Relaxed structures from a DFT study of Al(C2H5)2F adsorbed on Al-terminated γ-TiAl(110)

They can include metastable forms and reference structures, such as a clean host or a free molecule. Learned potentials proposed many of the starting structures, and made any amorphous part.

A slab (Al49C4FH10Ti36), relaxed in rev-vdW-DF2 with the first 48 atoms held:
100
Lattice="12.1905 0 0 -4.0635 11.2331 0 0 0 27.5" pbc="T T F"
Al 0 1.404 6
Al 4.064 1.404 6
Al 8.127 1.404 6
Al 0 4.212 6
Al 4.064 4.212 6
Al 8.127 4.212 6
Al 0 7.021 6
Al 4.064 7.021 6
Al 8.127 7.021 6
Al 0 9.829 6
Al 4.064 9.829 6
Al 8.127 9.829 6
Ti 2.032 0 7.404
Ti 6.095 0 7.404
Ti 10.159 0 7.404
Ti 2.032 2.808 7.404
Ti 6.095 2.808 7.404
Ti 10.159 2.808 7.404
Ti -2.032 5.617 7.404
Ti 2.032 5.617 7.404
Ti 6.095 5.617 7.404
Ti -2.032 8.425 7.404
Ti 2.032 8.425 7.404
Ti 6.095 8.425 7.404
Al 0 1.404 8.808
Al 4.064 1.404 8.808
Al 8.127 1.404 8.808
Al 0 4.212 8.808
Al 4.064 4.212 8.808
Al 8.127 4.212 8.808
Al 0 7.021 8.808
Al 4.064 7.021 8.808
Al 8.127 7.021 8.808
Al 0 9.829 8.808
Al 4.064 9.829 8.808
Al 8.127 9.829 8.808
Ti 2.032 0 10.212
Ti 6.095 0 10.212
Ti 10.159 0 10.212
Ti 2.032 2.808 10.212
Ti 6.095 2.808 10.212
Ti 10.159 2.808 10.212
Ti -2.032 5.617 10.212
Ti 2.032 5.617 10.212
Ti 6.095 5.617 10.212
Ti -2.032 8.425 10.212
Ti 2.032 8.425 10.212
Ti 6.095 8.425 10.212
Al 0.011 1.411 11.646
Al 4.054 1.411 11.642
Al 0.002 4.211 11.632
Al 4.061 4.209 11.632
Al 8.127 4.199 11.636
Al -0.002 7.018 11.633
Al 4.067 7.028 11.629
Al 8.124 7.016 11.629
Al -0.003 9.829 11.629
Al 4.063 9.842 11.645
Al 8.13 9.829 11.627
Al 8.127 1.394 11.653
Ti 2.039 0.006 13.035
Ti 2.039 5.63 13.024
Ti 6.106 5.611 13.039
Ti 10.141 5.606 13.043
Ti -2.039 8.416 13.027
Ti 2.037 8.43 13.043
Ti 6.097 8.431 13.036
Ti 6.038 0.009 13.087
Ti 10.215 0.007 13.086
Ti 2.034 2.818 13.094
Ti 6.089 2.789 13.064
Ti 10.172 2.792 13.069
Al -0.005 4.234 14.338
Al 4.091 4.235 14.335
Al 4.076 7.029 14.348
Al 8.14 9.799 14.349
Al 8.125 1.39 14.386
Al 8.123 4.196 14.37
Al -0.006 7.011 14.352
Al 8.124 7.014 14.355
Al -0.022 9.799 14.351
Al 4.065 9.842 14.362
Al -0.03 1.381 14.519
Al 4.052 1.4 14.552
Al 2.133 2.538 15.969
F 0.648 1.417 16.255
H 4.798 1.103 16.509
C 3.775 1.418 16.818
H 2.724 5.686 16.792
H -1.171 10.649 16.958
H 0.736 4.231 17.292
C 1.76 3.833 17.432
H 4.016 2.275 17.475
C 3.158 0.26 17.618
C 2.736 4.991 17.649
H 3.777 4.644 17.767
H 2.23 0.562 18.126
H 1.699 3.21 18.346
H -0.214 11.113 18.387
H 2.494 5.585 18.547

A slab (Al49C4FH10Ti36), relaxed in rev-vdW-DF2 with the first 48 atoms held:
100
Lattice="12.1905 0 0 -4.0635 11.2331 0 0 0 27.5" pbc="T T F"
Al 0 1.404 6
Al 4.064 1.404 6
Al 8.127 1.404 6
Al 0 4.212 6
Al 4.064 4.212 6
Al 8.127 4.212 6
Al 0 7.021 6
Al 4.064 7.021 6
Al 8.127 7.021 6
Al 0 9.829 6
Al 4.064 9.829 6
Al 8.127 9.829 6
Ti 2.032 0 7.404
Ti 6.095 0 7.404
Ti 10.159 0 7.404
Ti 2.032 2.808 7.404
Ti 6.095 2.808 7.404
Ti 10.159 2.808 7.404
Ti -2.032 5.617 7.404
Ti 2.032 5.617 7.404
Ti 6.095 5.617 7.404
Ti -2.032 8.425 7.404
Ti 2.032 8.425 7.404
Ti 6.095 8.425 7.404
Al 0 1.404 8.808
Al 4.064 1.404 8.808
Al 8.127 1.404 8.808
Al 0 4.212 8.808
Al 4.064 4.212 8.808
Al 8.127 4.212 8.808
Al 0 7.021 8.808
Al 4.064 7.021 8.808
Al 8.127 7.021 8.808
Al 0 9.829 8.808
Al 4.064 9.829 8.808
Al 8.127 9.829 8.808
Ti 2.032 0 10.212
Ti 6.095 0 10.212
Ti 10.159 0 10.212
Ti 2.032 2.808 10.212
Ti 6.095 2.808 10.212
Ti 10.159 2.808 10.212
Ti -2.032 5.617 10.212
Ti 2.032 5.617 10.212
Ti 6.095 5.617 10.212
Ti -2.032 8.425 10.212
Ti 2.032 8.425 10.212
Ti 6.095 8.425 10.212
Al 0.001 1.402 11.629
Al 4.063 1.402 11.631
Al 8.126 1.39 11.636
Al -0.002 4.21 11.631
Al 4.068 4.219 11.632
Al 8.123 4.209 11.629
Al -0.004 7.019 11.624
Al 4.064 7.035 11.646
Al 8.129 7.022 11.63
Al -0.009 9.835 11.645
Al 8.138 9.835 11.648
Al 4.063 9.817 11.654
Ti 2.038 2.819 13.021
Ti 6.108 2.802 13.039
Ti 10.139 2.797 13.04
Ti 2.039 5.621 13.041
Ti 6.096 5.624 13.04
Ti 10.149 5.608 13.025
Ti -2.026 8.431 13.038
Ti 2.038 0.008 13.09
Ti 1.967 8.434 13.092
Ti 6.157 8.434 13.092
Ti 2.026 11.211 13.066
Ti 6.103 11.213 13.067
Al -0.011 1.425 14.323
Al 4.09 1.429 14.331
Al -0.008 4.199 14.345
Al -0.023 6.98 14.337
Al 8.123 1.387 14.369
Al 4.072 4.217 14.357
Al 8.124 4.205 14.354
Al 4.063 7.034 14.362
Al 8.143 6.995 14.357
Al 4.062 9.811 14.385
Al 8.105 9.813 14.531
Al 0.019 9.82 14.602
Al -1.924 11.018 15.905
F -3.401 9.915 16.28
H 0.053 8.726 16.698
C -0.254 9.786 16.776
H 1.796 10.517 16.931
H 1.068 1.756 17.041
C 1.95 1.153 17.338
H 2.789 1.873 17.309
H -1.135 9.683 17.448
H 4.66 0.436 17.524
C 0.843 10.598 17.478
H 1.017 10.251 18.509
C 1.746 0.612 18.759
H -3.166 11.144 18.805
H 2.634 0.074 19.125
H 1.542 1.417 19.483

A slab (Al49C4FH10Ti36), relaxed in rev-vdW-DF2 with the first 48 atoms held:
100
Lattice="12.1905 0 0 -4.0635 11.2331 0 0 0 27.5" pbc="T T F"
Al 0 1.404 6
Al 4.064 1.404 6
Al 8.127 1.404 6
Al 0 4.212 6
Al 4.064 4.212 6
Al 8.127 4.212 6
Al 0 7.021 6
Al 4.064 7.021 6
Al 8.127 7.021 6
Al 0 9.829 6
Al 4.064 9.829 6
Al 8.127 9.829 6
Ti 2.032 0 7.404
Ti 6.095 0 7.404
Ti 10.159 0 7.404
Ti 2.032 2.808 7.404
Ti 6.095 2.808 7.404
Ti 10.159 2.808 7.404
Ti -2.032 5.617 7.404
Ti 2.032 5.617 7.404
Ti 6.095 5.617 7.404
Ti -2.032 8.425 7.404
Ti 2.032 8.425 7.404
Ti 6.095 8.425 7.404
Al 0 1.404 8.808
Al 4.064 1.404 8.808
Al 8.127 1.404 8.808
Al 0 4.212 8.808
Al 4.064 4.212 8.808
Al 8.127 4.212 8.808
Al 0 7.021 8.808
Al 4.064 7.021 8.808
Al 8.127 7.021 8.808
Al 0 9.829 8.808
Al 4.064 9.829 8.808
Al 8.127 9.829 8.808
Ti 2.032 0 10.212
Ti 6.095 0 10.212
Ti 10.159 0 10.212
Ti 2.032 2.808 10.212
Ti 6.095 2.808 10.212
Ti 10.159 2.808 10.212
Ti -2.032 5.617 10.212
Ti 2.032 5.617 10.212
Ti 6.095 5.617 10.212
Ti -2.032 8.425 10.212
Ti 2.032 8.425 10.212
Ti 6.095 8.425 10.212
Al 0.006 1.407 11.639
Al 4.054 1.414 11.639
Al 8.134 1.403 11.641
Al 0.005 4.213 11.64
Al 4.054 4.205 11.646
Al 8.134 4.211 11.64
Al 0.003 7.027 11.62
Al 4.062 7.013 11.636
Al 8.126 7.014 11.634
Al 0.002 9.837 11.634
Al 4.066 9.834 11.636
Al 8.124 9.823 11.627
Ti 2.023 0.002 13.036
Ti 2.026 5.615 13.049
Ti -2.035 8.429 13.027
Ti 2.046 8.43 13.034
Ti 6.083 8.414 13.038
Ti 6.09 0.013 13.058
Ti 1.972 2.822 13.123
Ti 6.115 2.808 13.068
Ti 10.179 2.806 13.052
Ti -2.011 5.621 13.051
Ti 6.092 5.604 13.06
Ti 6.122 11.23 13.061
Al -0.002 7.06 14.319
Al 8.121 9.791 14.343
Al 4.047 1.409 14.353
Al 8.155 1.405 14.379
Al 4.069 4.208 14.368
Al 8.158 4.213 14.378
Al 4.058 7.017 14.371
Al 8.133 7.013 14.355
Al -0.001 9.838 14.355
Al 4.069 9.833 14.361
Al -0.058 1.341 14.493
Al -0.076 4.284 14.539
Al 1.659 2.974 15.955
F 0.503 1.508 16.266
H -1.003 4.493 16.586
C 0.084 4.338 16.751
H 0.477 6.495 16.804
H 4.446 1.531 16.872
C 0.686 5.589 17.4
C 2.895 2.953 17.517
H 0.059 3.506 17.481
H 3.578 3.822 17.495
H 1.781 5.531 17.491
H 3.066 0.767 17.689
C 3.706 1.664 17.686
H 2.254 3.103 18.406
H 0.273 5.767 18.406
H 4.292 1.658 18.62

A slab (Al49C4FH10Ti36), relaxed in rev-vdW-DF2 with the first 48 atoms held:
100
Lattice="12.1905 0 0 -4.0635 11.2331 0 0 0 27.5" pbc="T T F"
Al 0 1.404 6
Al 4.064 1.404 6
Al 8.127 1.404 6
Al 0 4.212 6
Al 4.064 4.212 6
Al 8.127 4.212 6
Al 0 7.021 6
Al 4.064 7.021 6
Al 8.127 7.021 6
Al 0 9.829 6
Al 4.064 9.829 6
Al 8.127 9.829 6
Ti 2.032 0 7.404
Ti 6.095 0 7.404
Ti 10.159 0 7.404
Ti 2.032 2.808 7.404
Ti 6.095 2.808 7.404
Ti 10.159 2.808 7.404
Ti -2.032 5.617 7.404
Ti 2.032 5.617 7.404
Ti 6.095 5.617 7.404
Ti -2.032 8.425 7.404
Ti 2.032 8.425 7.404
Ti 6.095 8.425 7.404
Al 0 1.404 8.808
Al 4.064 1.404 8.808
Al 8.127 1.404 8.808
Al 0 4.212 8.808
Al 4.064 4.212 8.808
Al 8.127 4.212 8.808
Al 0 7.021 8.808
Al 4.064 7.021 8.808
Al 8.127 7.021 8.808
Al 0 9.829 8.808
Al 4.064 9.829 8.808
Al 8.127 9.829 8.808
Ti 2.032 0 10.212
Ti 6.095 0 10.212
Ti 10.159 0 10.212
Ti 2.032 2.808 10.212
Ti 6.095 2.808 10.212
Ti 10.159 2.808 10.212
Ti -2.032 5.617 10.212
Ti 2.032 5.617 10.212
Ti 6.095 5.617 10.212
Ti -2.032 8.425 10.212
Ti 2.032 8.425 10.212
Ti 6.095 8.425 10.212
Al 0.004 1.409 11.633
Al 4.06 1.401 11.628
Al 8.125 1.402 11.628
Al 0 4.225 11.646
Al 4.066 4.215 11.629
Al 8.123 4.211 11.623
Al 4.075 7.028 11.65
Al 8.117 7.029 11.647
Al -0.001 9.815 11.634
Al 4.066 9.825 11.628
Al 8.126 9.826 11.634
Al -0.001 7.007 11.652
Ti 10.161 0.01 13.025
Ti 2.033 2.815 13.04
Ti 6.085 2.801 13.023
Ti 10.166 2.811 13.04
Ti 6.102 5.625 13.039
Ti -2.015 11.227 13.039
Ti 2.012 11.222 13.035
Ti 2.091 5.624 13.093
Ti 10.096 5.625 13.088
Ti -2.032 8.404 13.064
Ti 2.035 8.404 13.065
Ti 6.099 8.436 13.103
Al 8.115 1.393 14.337
Al 8.104 4.171 14.333
Al 4.047 9.848 14.324
Al 8.157 9.855 14.333
Al 0.009 1.407 14.357
Al 4.064 1.397 14.354
Al -0.001 4.224 14.362
Al 4.08 4.186 14.356
Al -0.003 7.002 14.386
Al 0 9.813 14.37
Al 4.041 7.002 14.534
Al 8.151 7.011 14.606
Al 6.201 8.206 15.915
F 4.733 7.09 16.283
H 8.24 5.887 16.689
C 7.917 6.943 16.763
H 4.209 10.532 16.863
H -2.227 7.667 16.951
H 6.726 10.373 17.238
H 7.027 6.831 17.42
C 6.073 9.501 17.427
C 8.999 7.769 17.473
H 8.76 8.843 17.485
C 4.646 9.983 17.72
H 3.966 9.147 17.943
H 6.48 9.011 18.33
H 9.145 7.45 18.518
H 4.608 10.682 18.573

A slab (Al49C4FH10Ti36), relaxed in rev-vdW-DF2 with the first 48 atoms held:
100
Lattice="12.1905 0 0 -4.0635 11.2331 0 0 0 27.5" pbc="T T F"
Al 0 1.404 6
Al 4.064 1.404 6
Al 8.127 1.404 6
Al 0 4.212 6
Al 4.064 4.212 6
Al 8.127 4.212 6
Al 0 7.021 6
Al 4.064 7.021 6
Al 8.127 7.021 6
Al 0 9.829 6
Al 4.064 9.829 6
Al 8.127 9.829 6
Ti 2.032 0 7.404
Ti 6.095 0 7.404
Ti 10.159 0 7.404
Ti 2.032 2.808 7.404
Ti 6.095 2.808 7.404
Ti 10.159 2.808 7.404
Ti -2.032 5.617 7.404
Ti 2.032 5.617 7.404
Ti 6.095 5.617 7.404
Ti -2.032 8.425 7.404
Ti 2.032 8.425 7.404
Ti 6.095 8.425 7.404
Al 0 1.404 8.808
Al 4.064 1.404 8.808
Al 8.127 1.404 8.808
Al 0 4.212 8.808
Al 4.064 4.212 8.808
Al 8.127 4.212 8.808
Al 0 7.021 8.808
Al 4.064 7.021 8.808
Al 8.127 7.021 8.808
Al 0 9.829 8.808
Al 4.064 9.829 8.808
Al 8.127 9.829 8.808
Ti 2.032 0 10.212
Ti 6.095 0 10.212
Ti 10.159 0 10.212
Ti 2.032 2.808 10.212
Ti 6.095 2.808 10.212
Ti 10.159 2.808 10.212
Ti -2.032 5.617 10.212
Ti 2.032 5.617 10.212
Ti 6.095 5.617 10.212
Ti -2.032 8.425 10.212
Ti 2.032 8.425 10.212
Ti 6.095 8.425 10.212
Al 0.012 1.412 11.648
Al 4.054 1.413 11.646
Al 0.002 4.21 11.633
Al 4.062 4.21 11.633
Al 8.126 4.198 11.634
Al -0.003 7.018 11.631
Al 4.069 7.028 11.629
Al 8.123 7.017 11.627
Al -0.004 9.828 11.624
Al 4.063 9.843 11.646
Al 8.13 9.832 11.628
Al 8.126 1.391 11.653
Ti 2.04 0.009 13.037
Ti 2.038 5.629 13.022
Ti 6.111 5.611 13.037
Ti 10.135 5.605 13.038
Ti -2.043 8.416 13.023
Ti 2.038 8.428 13.041
Ti 6.098 8.433 13.037
Ti 6.027 0.01 13.093
Ti 10.221 0.009 13.091
Ti 2.037 2.823 13.099
Ti 6.092 2.785 13.065
Ti 10.162 2.788 13.067
Al -0.015 4.234 14.331
Al 4.098 4.238 14.331
Al -0.013 7.008 14.343
Al 4.08 7.028 14.346
Al -0.026 9.787 14.337
Al 8.124 1.384 14.387
Al 8.122 4.195 14.37
Al 8.124 7.015 14.353
Al 4.063 9.841 14.361
Al 8.144 9.803 14.354
Al -0.023 1.384 14.528
Al 4.075 1.401 14.613
Al 2.121 2.611 15.917
F 0.667 1.457 16.267
H 2.167 5.843 16.606
H 4.161 0.296 16.685
C 3.812 1.343 16.774
H 5.827 2.152 16.984
H 2.916 1.196 17.413
C 4.864 2.176 17.517
C 1.836 3.853 17.451
H 0.733 3.95 17.499
C 2.46 5.25 17.488
H 3.563 5.216 17.497
H 4.572 3.234 17.594
H 2.109 3.29 18.364
H 2.15 5.82 18.38
H 5.036 1.806 18.541
